Relaxed structures from a DFT study of these cases:
- H2 adsorbed on a full inhibitor layer of trimethoxy(propyl)silane (bound by Si(nPr)(OMe)3 + H* → SiC5H13O2* + CH4O; 2.0 per nm²) on amorphous TiO2 with 4.1 OH per nm²
- the reaction C5H13O3Si* + H2 → C5H14O3Si + H* at a full inhibitor layer of trimethoxy(propyl)silane (bound by Si(nPr)(OMe)3 + H* → SiC5H13O2* + CH4O; 2.0 per nm²) on amorphous TiO2 with 4.1 OH per nm²
- the reaction C5H13O2Si* + H2 → C5H14O2Si + H* at a full inhibitor layer of trimethoxy(propyl)silane (bound by Si(nPr)(OMe)3 + H* → SiC5H13O2* + CH4O; 2.0 per nm²) on amorphous TiO2 with 4.1 OH per nm²

They can include metastable forms and reference structures, such as a clean host or a free molecule. Learned potentials proposed many of the starting structures, and made any amorphous part.

A slab (C15H42O81Si3Ti36), relaxed in r2SCAN+rVV10 with the first 47 atoms held:
177
Lattice="13 0 0 -6.5 11.2583 0 0 0 32.5" pbc="T T F"
O 7.145 3.862 6
O -3.152 5.491 6.403
O 4.19 3.112 6.476
O 3.922 0.177 6.751
Ti 8.773 4.061 6.781
O -2.293 8.465 6.923
O 9.6 2.466 7.042
Ti 5.65 3.967 7.07
Ti -2.344 6.75 7.476
Ti 3.905 1.723 7.724
O 5.365 5.664 7.66
Ti -2.189 10.043 7.885
O -0.652 6.258 7.987
Ti 9.406 1.253 8.396
O 8.118 4.448 8.43
O 4.618 8.38 8.356
O 4.009 11.092 8.418
O 5.609 2.754 8.466
O 7.615 0.843 8.588
O 2.293 1.978 8.579
O -0.467 9.516 8.633
O -3.709 9.711 8.83
Ti 5.281 6.845 9.042
O 4.681 0.531 9.054
O -3.212 6.684 9.059
O 7.301 7.459 9.077
O 1.489 4.777 9.332
O 6.505 10.214 9.358
Ti 4.756 9.804 9.48
Ti 6.247 1.338 9.596
Ti 8.244 5.801 9.605
Ti 0.101 5.889 9.558
Ti -5.105 9.102 9.731
O 9.809 2.031 9.945
O 3.756 6.204 9.909
Ti 1.299 1.832 10.098
Ti 0.307 9.35 10.187
O 2.165 9.78 10.227
O -0.526 1.768 10.281
O 6.402 5.481 10.282
O 0.693 7.411 10.531
Ti 2.87 4.807 10.566
O -1.097 5.112 10.661
O 4.293 3.589 10.766
O 5.373 8.192 10.752
O -0.17 11.157 10.923
O 1.778 0.325 10.963
O 6.78 2.57 11.057
Ti 10.988 1.416 11.201
O 8.891 5.045 11.158
O 1.819 3.078 11.335
O -1.387 8.989 11.291
O 4.39 10.706 11.304
Ti 5.812 4.256 11.441
O -4.366 8.72 11.401
Ti -2.462 4.954 11.831
Ti 2.644 10.135 11.97
O 8.754 0.718 12.143
O 10.686 3.062 12.123
O 1.975 5.523 12.096
Ti 1.509 7.294 12.293
Ti -2.851 8.567 12.334
O 4.724 5.587 12.405
Ti 5.075 7.502 12.365
O 3.117 8.125 12.358
O 0.916 9.352 12.419
O -2.439 6.762 12.54
Ti -0.775 10.427 12.611
Ti 2.096 0.052 12.731
Ti 7.438 1.848 12.675
O -2.724 10.594 12.757
O 6.83 7.029 12.957
O 11.868 1.191 13.083
Ti 1.842 3.362 13.191
O 6.379 3.854 13.298
O -5.731 10.27 13.38
O 6.243 0.746 13.465
O 1.998 1.607 13.607
O 5.358 8.88 13.609
O -2.27 4.738 13.781
O 0.432 6.833 13.812
Ti -1.474 2.995 13.854
O 0.223 3.747 13.878
H 0.172 5.897 13.883
Ti 5.312 10.774 13.909
Ti 7.296 8.372 14.027
O -1.147 9.182 14.011
O 8.403 2.553 14.121
O -3.793 8.174 14.059
O 3.451 10.532 14.082
O 3.281 3.912 14.154
Ti 4.788 4.873 14.214
Ti -2.959 6.42 14.43
O 4.326 6.543 14.785
H 7.107 0.315 14.991
O 8.516 5.578 15.042
Ti 7.512 4.094 15.06
Ti -0.336 8.197 15.238
O 1.473 8.733 15.189
O 10.799 2.435 15.379
O -1.646 6.847 15.534
O 7.844 0.278 15.629
O 5.892 11.148 15.578
O 5.885 4.527 15.686
O 6.78 7.945 15.709
Ti 9.094 1.803 15.775
H 0.558 2.546 15.812
Ti 2.646 9.934 15.753
O -4.593 10.645 15.888
H -2.539 10.754 16.036
H 2.987 2.274 16.199
Ti 5.07 7.495 16.159
O 4.078 8.973 16.346
H 1.872 4.567 16.387
O 8.194 3.12 16.538
H -3.261 9.216 16.536
Si 0.677 0.231 16.563
C -3.382 10.3 16.559
C 0.906 2.056 16.722
H 10.882 0.333 16.752
O 9.913 0.358 16.803
O -0.585 9.048 16.852
C 2.324 2.549 17.026
C 2.354 4.061 17.228
H 3.37 4.45 17.31
H 6.006 0.643 17.488
H 0.219 2.385 17.512
H 8.031 6.693 17.581
H -3.384 10.637 17.6
O 5.034 6.636 17.746
H 9.699 4.829 17.795
O 1.803 9.597 17.781
H 2.716 2.049 17.918
H 7.373 8.981 17.994
H 1.816 4.344 18.138
H -2.565 6.406 18.099
Si 0.154 9.687 18.137
O -6.131 11.005 18.084
H 7.21 4.461 18.382
C 6.168 0.185 18.47
C 9.705 5.686 18.474
H 5.704 9.341 18.486
C 8.317 6.309 18.566
H -0.236 6.897 18.567
C 6.741 9.67 18.557
H 4.887 3.249 18.672
H 3.321 8.562 18.743
H 3.429 10.339 18.829
H 8.204 0.824 18.858
C 2.756 9.484 18.867
H 5.199 0.204 18.983
H 7.014 2.068 19.105
C 7.244 5.327 19.055
Si 5.544 6.056 19.18
H 8.351 7.177 19.234
C 7.202 1.003 19.262
H -2.958 5.333 19.453
C 0.148 7.374 19.474
O -0.101 8.778 19.466
H 1.22 7.168 19.559
H 7.034 9.649 19.607
C 4.615 3.564 19.686
O 4.485 4.971 19.791
H 2.227 9.468 19.819
H 3.654 3.114 19.939
H 7.527 4.924 20.038
O 5.481 7.356 20.176
H -0.364 6.946 20.335
H 5.372 3.192 20.383
C 7.18 0.699 20.755
H 0.847 10.897 20.955
H 6.208 0.952 21.186
H 7.943 1.27 21.287
C 5.788 7.248 21.556
H 6.84 6.983 21.71
H 5.159 6.496 22.043
H 5.604 8.216 22.022

A slab (C15H44O81Si3Ti36), relaxed in r2SCAN+rVV10 with the first 47 atoms held:
179
Lattice="13 0 0 -6.5 11.2583 0 0 0 32.5" pbc="T T F"
O 7.145 3.862 6
O -3.152 5.491 6.403
O 4.19 3.112 6.476
O 3.922 0.177 6.751
Ti 8.773 4.061 6.781
O -2.293 8.465 6.923
O 9.6 2.466 7.042
Ti 5.65 3.967 7.07
Ti -2.344 6.75 7.476
Ti 3.905 1.723 7.724
O 5.365 5.664 7.66
Ti -2.189 10.043 7.885
O -0.652 6.258 7.987
Ti 9.406 1.253 8.396
O 8.118 4.448 8.43
O 4.618 8.38 8.356
O 4.009 11.092 8.418
O 5.609 2.754 8.466
O 7.615 0.843 8.588
O 2.293 1.978 8.579
O -0.467 9.516 8.633
O -3.709 9.711 8.83
Ti 5.281 6.845 9.042
O 4.681 0.531 9.054
O -3.212 6.684 9.059
O 7.301 7.459 9.077
O 1.489 4.777 9.332
O 6.505 10.214 9.358
Ti 4.756 9.804 9.48
Ti 6.247 1.338 9.596
Ti 8.244 5.801 9.605
Ti 0.101 5.889 9.558
Ti -5.105 9.102 9.731
O 9.809 2.031 9.945
O 3.756 6.204 9.909
Ti 1.299 1.832 10.098
Ti 0.307 9.35 10.187
O 2.165 9.78 10.227
O -0.526 1.768 10.281
O 6.402 5.481 10.282
O 0.693 7.411 10.531
Ti 2.87 4.807 10.566
O -1.097 5.112 10.661
O 4.293 3.589 10.766
O 5.373 8.192 10.752
O -0.17 11.157 10.923
O 1.778 0.325 10.963
O 6.781 2.57 11.057
Ti 10.988 1.417 11.203
O 8.891 5.043 11.157
O 1.817 3.076 11.34
O -1.387 8.988 11.293
O 4.392 10.706 11.304
Ti 5.812 4.256 11.441
O -4.367 8.73 11.401
Ti -2.461 4.952 11.83
Ti 2.647 10.133 11.967
O 8.759 0.718 12.142
O 10.691 3.062 12.125
O 1.979 5.527 12.094
Ti 1.51 7.294 12.292
Ti -2.853 8.567 12.333
O 4.729 5.594 12.407
Ti 5.078 7.51 12.369
O 3.12 8.131 12.36
O 0.917 9.351 12.416
O -2.445 6.763 12.534
Ti -0.768 10.417 12.621
Ti 2.096 0.034 12.726
Ti 7.441 1.844 12.671
O -2.722 10.585 12.768
O 6.828 7.035 12.968
O 11.872 1.191 13.085
Ti 1.847 3.336 13.197
O 6.376 3.854 13.297
O -5.731 10.266 13.391
O 6.25 0.741 13.466
O 2.004 1.584 13.613
O 5.355 8.882 13.621
O -2.253 4.743 13.779
O 0.428 6.84 13.806
Ti -1.467 2.998 13.859
O 0.237 3.731 13.901
H 0.185 5.901 13.888
Ti 5.317 10.778 13.915
O -1.136 9.173 14.02
O 8.408 2.557 14.114
O 3.295 3.89 14.139
O -3.801 8.173 14.057
Ti 7.287 8.369 14.055
O 3.457 10.543 14.09
Ti 4.783 4.879 14.21
Ti -2.962 6.424 14.423
O 4.286 6.537 14.793
H 7.112 0.325 14.988
Ti 7.508 4.099 15.049
O 8.516 5.577 15.031
O 1.465 8.773 15.174
Ti -0.33 8.192 15.261
O 10.806 2.443 15.385
O -1.671 6.858 15.541
O 7.847 0.294 15.629
O 5.89 11.15 15.587
O 5.888 4.554 15.68
O 6.751 7.912 15.725
Ti 9.096 1.815 15.771
H 0.687 2.506 15.842
Ti 2.648 9.952 15.754
O -4.634 10.518 15.926
H -2.579 10.632 16.073
H 3.102 2.053 16.164
Ti 5.039 7.475 16.174
H 2.159 4.41 16.408
O 4.058 8.961 16.358
O 8.187 3.128 16.531
H -3.296 9.085 16.549
Si 0.678 0.176 16.584
H 1.21 6.712 16.574
C -3.42 10.167 16.589
C 1.023 1.984 16.739
H 0.575 6.348 16.731
O 9.911 0.371 16.808
H 10.881 0.35 16.763
O -0.601 9.065 16.86
C 2.483 2.366 17.013
C 2.63 3.866 17.229
H 3.674 4.179 17.272
H 6.01 0.703 17.415
H 0.384 2.351 17.552
H 7.984 6.653 17.563
H -3.422 10.486 17.636
H 9.64 4.778 17.786
O 4.976 6.616 17.763
O 1.779 9.617 17.79
H 2.861 1.826 17.889
H 7.269 8.939 18.043
H -2.615 6.354 18.055
Si 0.128 9.749 18.128
O -6.17 10.98 18.104
H 2.148 4.183 18.158
C 6.153 0.259 18.405
H 7.153 4.436 18.38
C 9.657 5.643 18.452
C 8.274 6.275 18.549
H 5.609 9.36 18.519
C 6.656 9.656 18.594
H 8.186 0.897 18.811
H 3.291 8.587 18.763
H 3.398 10.364 18.843
H 5.177 0.291 18.903
H 4.896 3.162 18.895
H -0.573 6.978 18.876
C 2.725 9.51 18.88
H 6.996 2.145 19.037
C 7.2 5.301 19.052
C 7.18 1.081 19.203
Si 5.506 6.045 19.193
H 8.318 7.147 19.211
H -2.995 5.305 19.433
H 1.076 7.235 19.496
O -0.157 8.919 19.502
C 0.024 7.512 19.619
H 6.942 9.638 19.645
O 4.45 4.975 19.836
H 2.191 9.497 19.83
C 4.628 3.57 19.875
H 7.491 4.897 20.032
H 3.687 3.117 20.189
O 5.477 7.359 20.173
H 5.407 3.295 20.591
H -0.304 7.214 20.615
C 7.144 0.79 20.698
H 0.837 10.995 20.912
H 6.16 1.02 21.114
H 7.884 1.388 21.234
C 5.8 7.262 21.55
H 6.853 6.995 21.693
H 5.626 8.236 22.009
H 5.175 6.518 22.052

A slab (C15H44O81Si3Ti36), relaxed in r2SCAN+rVV10 with the first 47 atoms held:
179
Lattice="13 0 0 -6.5 11.2583 0 0 0 32.5" pbc="T T F"
O 7.145 3.862 6
O -3.152 5.491 6.403
O 4.19 3.112 6.476
O 3.922 0.177 6.751
Ti 8.773 4.061 6.781
O -2.293 8.465 6.923
O 9.6 2.466 7.042
Ti 5.65 3.967 7.07
Ti -2.344 6.75 7.476
Ti 3.905 1.723 7.724
O 5.365 5.664 7.66
Ti -2.189 10.043 7.885
O -0.652 6.258 7.987
Ti 9.406 1.253 8.396
O 8.118 4.448 8.43
O 4.618 8.38 8.356
O 4.009 11.092 8.418
O 5.609 2.754 8.466
O 7.615 0.843 8.588
O 2.293 1.978 8.579
O -0.467 9.516 8.633
O -3.709 9.711 8.83
Ti 5.281 6.845 9.042
O 4.681 0.531 9.054
O -3.212 6.684 9.059
O 7.301 7.459 9.077
O 1.489 4.777 9.332
O 6.505 10.214 9.358
Ti 4.756 9.804 9.48
Ti 6.247 1.338 9.596
Ti 8.244 5.801 9.605
Ti 0.101 5.889 9.558
Ti -5.105 9.102 9.731
O 9.809 2.031 9.945
O 3.756 6.204 9.909
Ti 1.299 1.832 10.098
Ti 0.307 9.35 10.187
O 2.165 9.78 10.227
O -0.526 1.768 10.281
O 6.402 5.481 10.282
O 0.693 7.411 10.531
Ti 2.87 4.807 10.566
O -1.097 5.112 10.661
O 4.293 3.589 10.766
O 5.373 8.192 10.752
O -0.17 11.157 10.923
O 1.778 0.325 10.963
O 6.776 2.567 11.062
Ti 10.991 1.419 11.201
O 8.888 5.047 11.16
O 1.813 3.09 11.324
O -1.391 8.99 11.272
O 4.389 10.705 11.316
Ti 5.811 4.256 11.442
O -4.362 8.699 11.393
Ti -2.465 4.956 11.829
Ti 2.634 10.139 11.971
O 8.742 0.723 12.144
O 10.689 3.067 12.117
O 1.965 5.514 12.101
Ti 1.499 7.291 12.293
O 3.104 8.119 12.349
Ti -2.843 8.564 12.324
O 4.705 5.57 12.401
Ti 5.055 7.484 12.355
O 0.908 9.352 12.414
O -2.428 6.761 12.541
Ti -0.784 10.435 12.6
Ti 2.081 0.053 12.744
Ti 7.431 1.853 12.683
O -2.729 10.599 12.743
O 6.814 7.011 12.93
O 11.85 1.195 13.085
Ti 1.822 3.4 13.182
O 6.373 3.852 13.301
O -5.792 10.249 13.272
O 6.237 0.742 13.471
O 1.951 1.637 13.555
O 5.325 8.852 13.61
O -2.297 4.734 13.782
O 0.435 6.822 13.82
Ti -1.482 3.001 13.854
O 0.208 3.762 13.898
H 0.167 5.889 13.89
Ti 5.298 10.755 13.868
O -3.801 8.173 14.041
Ti 7.29 8.369 13.972
O -1.16 9.153 13.97
O 8.4 2.563 14.13
O 3.437 10.528 14.062
O 3.263 3.911 14.171
Ti 4.776 4.864 14.217
Ti -2.971 6.426 14.427
O 4.321 6.542 14.766
H 7.104 0.337 14.995
O 8.497 5.596 15.044
Ti 7.506 4.105 15.069
Ti -0.347 8.193 15.217
O 1.458 8.743 15.175
O 10.804 2.441 15.386
O -1.652 6.845 15.526
H -2.375 10.665 15.483
O -4.419 10.828 15.517
O 5.94 11.101 15.534
O 7.843 0.298 15.63
O 5.873 4.52 15.688
O 6.787 7.987 15.665
Ti 2.628 9.947 15.739
Ti 9.096 1.823 15.78
H 0.45 2.468 15.948
Ti 5.073 7.54 16.105
H 2.936 2.315 16.242
C -3.191 10.478 16.176
O 4.068 9.003 16.327
Si 0.814 0.118 16.406
H -3.206 9.422 16.443
O 8.205 3.144 16.549
H 1.691 4.516 16.467
H 10.899 0.335 16.677
O 9.934 0.365 16.782
C 0.885 1.929 16.793
O -0.612 9.075 16.814
C 2.269 2.524 17.084
H -3.043 11.072 17.081
C 2.194 4.032 17.309
H 5.974 0.666 17.444
H 3.183 4.484 17.409
H 7.933 7.026 17.528
H 0.206 2.132 17.632
O 5.021 6.694 17.694
O 1.772 9.615 17.759
O -5.655 10.473 17.761
H -3.152 5.462 17.936
H 2.714 2.039 17.961
H -2.667 7.149 18.131
Si 0.119 9.714 18.102
H 1.627 4.266 18.214
C 6.149 0.218 18.428
H 7.387 4.78 18.485
C -3.299 6.36 18.544
C 8.236 6.773 18.547
H 5.534 9.765 18.467
H 5.026 3.45 18.555
H -0.336 6.913 18.56
H 3.341 8.637 18.696
H 8.2 0.836 18.776
C 6.333 10.45 18.755
H 12.408 0.189 18.929
C 2.712 9.509 18.856
H 3.324 10.409 18.877
H 5.191 0.25 18.958
H 7.032 2.099 19.018
C 7.305 5.685 19.1
H 8.117 7.694 19.129
C 7.206 1.035 19.191
Si 5.536 6.23 19.167
H -3.536 9.809 19.286
H 1.195 7.202 19.426
C 0.119 7.399 19.428
O -0.143 8.802 19.43
C 4.759 3.684 19.592
H -2.949 6.139 19.557
H -2.947 9.59 19.686
H 6.773 10.091 19.686
H 3.826 3.171 19.831
O 4.564 5.074 19.794
H 2.169 9.406 19.794
H 7.627 5.388 20.108
O 5.317 7.554 20.108
H 5.546 3.307 20.251
H -0.317 6.976 20.332
C 7.202 0.753 20.687
H 0.865 10.953 20.9
H 6.237 1.019 21.127
H 7.975 1.327 21.202
C 5.667 7.551 21.483
H 6.755 7.533 21.611
H 5.281 8.465 21.935
H 5.234 6.692 22.004

A slab (C10H30O78Si2Ti36), relaxed in r2SCAN+rVV10 with the first 47 atoms held:
156
Lattice="13 0 0 -6.5 11.2583 0 0 0 32.5" pbc="T T F"
O 7.145 3.862 6
O -3.152 5.491 6.403
O 4.19 3.112 6.476
O 3.922 0.177 6.751
Ti 8.773 4.061 6.781
O -2.293 8.465 6.923
O 9.6 2.466 7.042
Ti 5.65 3.967 7.07
Ti -2.344 6.75 7.476
Ti 3.905 1.723 7.724
O 5.365 5.664 7.66
Ti -2.189 10.043 7.885
O -0.652 6.258 7.987
Ti 9.406 1.253 8.396
O 8.118 4.448 8.43
O 4.618 8.38 8.356
O 4.009 11.092 8.418
O 5.609 2.754 8.466
O 7.615 0.843 8.588
O 2.293 1.978 8.579
O -0.467 9.516 8.633
O -3.709 9.711 8.83
Ti 5.281 6.845 9.042
O 4.681 0.531 9.054
O -3.212 6.684 9.059
O 7.301 7.459 9.077
O 1.489 4.777 9.332
O 6.505 10.214 9.358
Ti 4.756 9.804 9.48
Ti 6.247 1.338 9.596
Ti 8.244 5.801 9.605
Ti 0.101 5.889 9.558
Ti -5.105 9.102 9.731
O 9.809 2.031 9.945
O 3.756 6.204 9.909
Ti 1.299 1.832 10.098
Ti 0.307 9.35 10.187
O 2.165 9.78 10.227
O -0.526 1.768 10.281
O 6.402 5.481 10.282
O 0.693 7.411 10.531
Ti 2.87 4.807 10.566
O -1.097 5.112 10.661
O 4.293 3.589 10.766
O 5.373 8.192 10.752
O -0.17 11.157 10.923
O 1.778 0.325 10.963
O 6.784 2.573 11.056
Ti 10.988 1.429 11.202
O 8.899 5.057 11.162
O 1.82 3.074 11.338
O -1.374 8.99 11.307
O 4.399 10.714 11.309
Ti 5.812 4.254 11.443
O -4.36 8.728 11.403
Ti -2.457 4.965 11.841
Ti 2.639 10.16 11.969
O 8.756 0.74 12.145
O 10.684 3.072 12.131
O 1.972 5.51 12.096
Ti 1.523 7.29 12.292
Ti -2.848 8.577 12.344
O 4.715 5.578 12.411
Ti 5.081 7.489 12.358
O 3.123 8.112 12.353
O 0.929 9.357 12.45
O -2.423 6.772 12.555
Ti -0.762 10.44 12.619
Ti 2.115 0.067 12.727
Ti 7.447 1.888 12.693
O -2.713 10.607 12.75
O 6.826 7.008 12.969
O 11.877 1.21 13.069
Ti 1.841 3.374 13.197
O 6.392 3.852 13.29
O 6.249 0.773 13.45
O -5.686 10.283 13.441
O 2.027 1.616 13.608
O 5.379 8.886 13.568
O -2.29 4.736 13.8
Ti 5.357 10.777 13.838
Ti -1.488 3.007 13.872
O 0.215 3.738 13.882
O 0.549 6.842 13.88
H 0.307 5.903 13.966
Ti 7.285 8.355 14.043
O -1.153 9.211 14.03
O 3.438 10.479 14.001
O -3.798 8.189 14.062
O 8.411 2.577 14.156
O 3.254 3.94 14.19
Ti 4.773 4.889 14.227
Ti -2.966 6.437 14.44
O 4.322 6.557 14.801
H 7.129 0.37 14.951
Ti 7.516 4.118 15.066
O 8.494 5.618 15.051
Ti -0.353 8.212 15.247
O 10.795 2.409 15.4
O -1.658 6.86 15.535
O 1.38 8.864 15.456
O 5.8 11.137 15.509
O 7.872 0.337 15.58
O 5.876 4.514 15.677
O 6.729 7.97 15.713
Ti 2.703 10.027 15.656
Ti 9.091 1.841 15.837
H 0.728 2.425 15.764
Ti 5.026 7.523 16.197
O -4.832 10.571 16.307
O 3.995 8.986 16.41
O 8.212 3.181 16.565
H 2.042 4.455 16.558
Si 0.385 0.231 16.707
H -2.836 10.888 16.75
C 0.674 2.049 16.788
H -0.749 8.851 16.789
O 9.761 0.297 16.912
H -3.424 9.23 16.959
H 2.815 2.133 17.076
C -3.678 10.283 17.091
H -0.226 2.501 17.22
H 10.659 0.223 17.273
C 1.913 2.534 17.549
C 1.984 4.059 17.575
H 8.178 7.122 17.582
O 5.11 6.62 17.738
H -2.942 5.466 17.794
H 5.166 3.356 17.903
H 1.087 4.475 18.042
H 2.849 4.422 18.131
O 6.182 11.079 18.122
H 7.648 4.762 18.226
H -2.401 7.092 18.211
H 6.738 9.062 18.153
H -3.851 10.476 18.154
C -3.069 6.282 18.511
H 1.899 2.148 18.575
C 8.474 6.727 18.56
C 6.157 9.785 18.732
H 5.129 9.436 18.815
C 7.535 5.58 18.946
C 5.192 3.342 18.997
Si 5.732 5.976 19.107
H 6.173 2.982 19.319
H 8.366 7.553 19.272
H 4.428 2.655 19.361
O 4.917 4.628 19.54
H -2.743 5.915 19.488
H 6.586 9.859 19.732
H 7.853 5.154 19.909
O 5.436 7.107 20.249
C 5.729 6.889 21.62
H 6.806 6.768 21.782
H 5.213 6.002 21.996
H 5.389 7.76 22.18

A molecule (C5H14O3Si), relaxed in r2SCAN+rVV10:
23
C5H14O3Si
O -0.743 -1.354 -1.586
Si -0.446 -0.662 -0.132
C 0.771 2.343 -1.206
C -0.71 1.983 -1.226
C -1.124 1.061 -0.072
H 1.027 3.016 -2.026
H 1.034 2.845 -0.271
H 1.399 1.455 -1.292
H -1.302 2.902 -1.185
H -0.957 1.503 -2.178
H -0.854 1.515 0.889
H -2.214 0.955 -0.046
C -1 -2.844 1.311
O -1.207 -1.46 1.073
H -1.365 -3.443 0.472
H -1.553 -3.121 2.209
H 0.06 -3.069 1.467
C 1.854 -0.36 1.217
O 1.183 -0.791 0.044
H 1.309 -0.648 2.122
H 2.839 -0.827 1.239
H 1.983 0.726 1.215
H 0.016 -1.724 -2.039

A slab (C15H44O81Si3Ti36), relaxed in r2SCAN+rVV10 with the first 47 atoms held:
179
Lattice="13 0 0 -6.5 11.2583 0 0 0 32.5" pbc="T T F"
O 7.145 3.862 6
O -3.152 5.491 6.403
O 4.19 3.112 6.476
O 3.922 0.177 6.751
Ti 8.773 4.061 6.781
O -2.293 8.465 6.923
O 9.6 2.466 7.042
Ti 5.65 3.967 7.07
Ti -2.344 6.75 7.476
Ti 3.905 1.723 7.724
O 5.365 5.664 7.66
Ti -2.189 10.043 7.885
O -0.652 6.258 7.987
Ti 9.406 1.253 8.396
O 8.118 4.448 8.43
O 4.618 8.38 8.356
O 4.009 11.092 8.418
O 5.609 2.754 8.466
O 7.615 0.843 8.588
O 2.293 1.978 8.579
O -0.467 9.516 8.633
O -3.709 9.711 8.83
Ti 5.281 6.845 9.042
O 4.681 0.531 9.054
O -3.212 6.684 9.059
O 7.301 7.459 9.077
O 1.489 4.777 9.332
O 6.505 10.214 9.358
Ti 4.756 9.804 9.48
Ti 6.247 1.338 9.596
Ti 8.244 5.801 9.605
Ti 0.101 5.889 9.558
Ti -5.105 9.102 9.731
O 9.809 2.031 9.945
O 3.756 6.204 9.909
Ti 1.299 1.832 10.098
Ti 0.307 9.35 10.187
O 2.165 9.78 10.227
O -0.526 1.768 10.281
O 6.402 5.481 10.282
O 0.693 7.411 10.531
Ti 2.87 4.807 10.566
O -1.097 5.112 10.661
O 4.293 3.589 10.766
O 5.373 8.192 10.752
O -0.17 11.157 10.923
O 1.778 0.325 10.963
O 6.78 2.57 11.056
Ti 10.988 1.416 11.201
O 8.891 5.046 11.159
O 1.819 3.078 11.335
O -1.388 8.989 11.29
O 4.39 10.706 11.304
Ti 5.812 4.256 11.441
O -4.365 8.72 11.4
Ti -2.462 4.955 11.831
Ti 2.645 10.134 11.97
O 8.754 0.718 12.143
O 10.686 3.062 12.123
O 1.976 5.523 12.096
Ti 1.509 7.294 12.293
Ti -2.851 8.567 12.334
O 4.725 5.588 12.404
Ti 5.076 7.502 12.366
O 3.117 8.126 12.358
O 0.915 9.352 12.419
O -2.439 6.763 12.541
Ti -0.774 10.428 12.611
Ti 2.095 0.05 12.731
Ti 7.439 1.847 12.674
O -2.725 10.592 12.758
O 6.83 7.03 12.958
O 11.866 1.19 13.083
Ti 1.842 3.361 13.192
O 6.378 3.854 13.298
O -5.734 10.269 13.376
O 6.243 0.746 13.464
O 1.997 1.606 13.606
O 5.357 8.879 13.612
O -2.269 4.738 13.781
O 0.432 6.834 13.812
Ti -1.475 2.996 13.854
O 0.223 3.745 13.879
H 0.171 5.899 13.883
Ti 5.312 10.774 13.909
Ti 7.295 8.372 14.03
O -1.146 9.183 14.011
O 8.403 2.554 14.119
O -3.793 8.175 14.059
O 3.45 10.532 14.081
O 3.282 3.911 14.154
Ti 4.787 4.874 14.213
Ti -2.959 6.422 14.43
O 4.322 6.544 14.782
H 7.107 0.316 14.991
O 8.516 5.579 15.041
Ti 7.512 4.095 15.058
Ti -0.336 8.197 15.239
O 1.472 8.733 15.191
O 10.799 2.435 15.38
O -1.645 6.847 15.534
O 7.844 0.279 15.628
O 5.892 11.147 15.578
O 5.886 4.531 15.685
O 6.777 7.942 15.711
Ti 9.094 1.804 15.774
H 0.571 2.542 15.804
Ti 2.646 9.935 15.752
O -4.592 10.645 15.87
H -2.534 10.696 15.937
H 2.999 2.27 16.213
Ti 5.067 7.492 16.158
O 4.076 8.972 16.345
H 1.876 4.564 16.384
O 8.193 3.121 16.536
C -3.369 10.319 16.53
Si 0.682 0.229 16.557
H -3.28 9.234 16.604
H 10.883 0.336 16.748
C 0.912 2.054 16.718
O 9.914 0.359 16.801
O -0.587 9.049 16.853
C 2.327 2.549 17.032
C 2.355 4.061 17.229
H 3.371 4.451 17.313
H 6.006 0.648 17.481
H 0.218 2.383 17.501
H -3.322 10.748 17.535
H 8.017 6.67 17.576
O 5.021 6.631 17.745
H 9.692 4.816 17.799
O 1.803 9.602 17.781
H 2.711 2.052 17.931
H 7.399 8.979 18.028
H 1.815 4.347 18.136
H -2.581 6.395 18.111
Si 0.153 9.695 18.134
O -6.117 11.001 18.079
H 7.188 4.443 18.377
H 5.703 9.334 18.426
C 6.164 0.192 18.464
C 9.689 5.671 18.479
C 8.299 6.288 18.563
H -0.249 6.91 18.569
C 6.733 9.669 18.552
H 4.871 3.242 18.696
H 3.321 8.568 18.741
H 3.426 10.345 18.831
H 8.197 0.839 18.859
C 2.755 9.488 18.867
H 5.193 0.209 18.972
H 7.001 2.078 19.102
C 7.225 5.307 19.051
Si 5.532 6.05 19.178
H 8.33 7.157 19.229
C 7.193 1.014 19.259
H -2.978 5.317 19.46
C 0.133 7.383 19.478
O -0.102 8.79 19.468
H 1.202 7.168 19.571
H 6.966 9.655 19.617
C 4.593 3.567 19.705
O 4.466 4.975 19.796
H 2.225 9.469 19.819
H -2.636 9.125 19.866
H -3.362 9.288 19.851
H 3.629 3.122 19.955
H 7.507 4.902 20.033
O 5.485 7.355 20.17
H -0.39 6.961 20.336
H 5.344 3.199 20.41
C 7.167 0.71 20.752
H 0.842 10.909 20.952
H 6.19 0.954 21.178
H 7.922 1.287 21.288
C 5.834 7.255 21.541
H 6.905 7.059 21.663
H 5.269 6.461 22.038
H 5.6 8.206 22.021
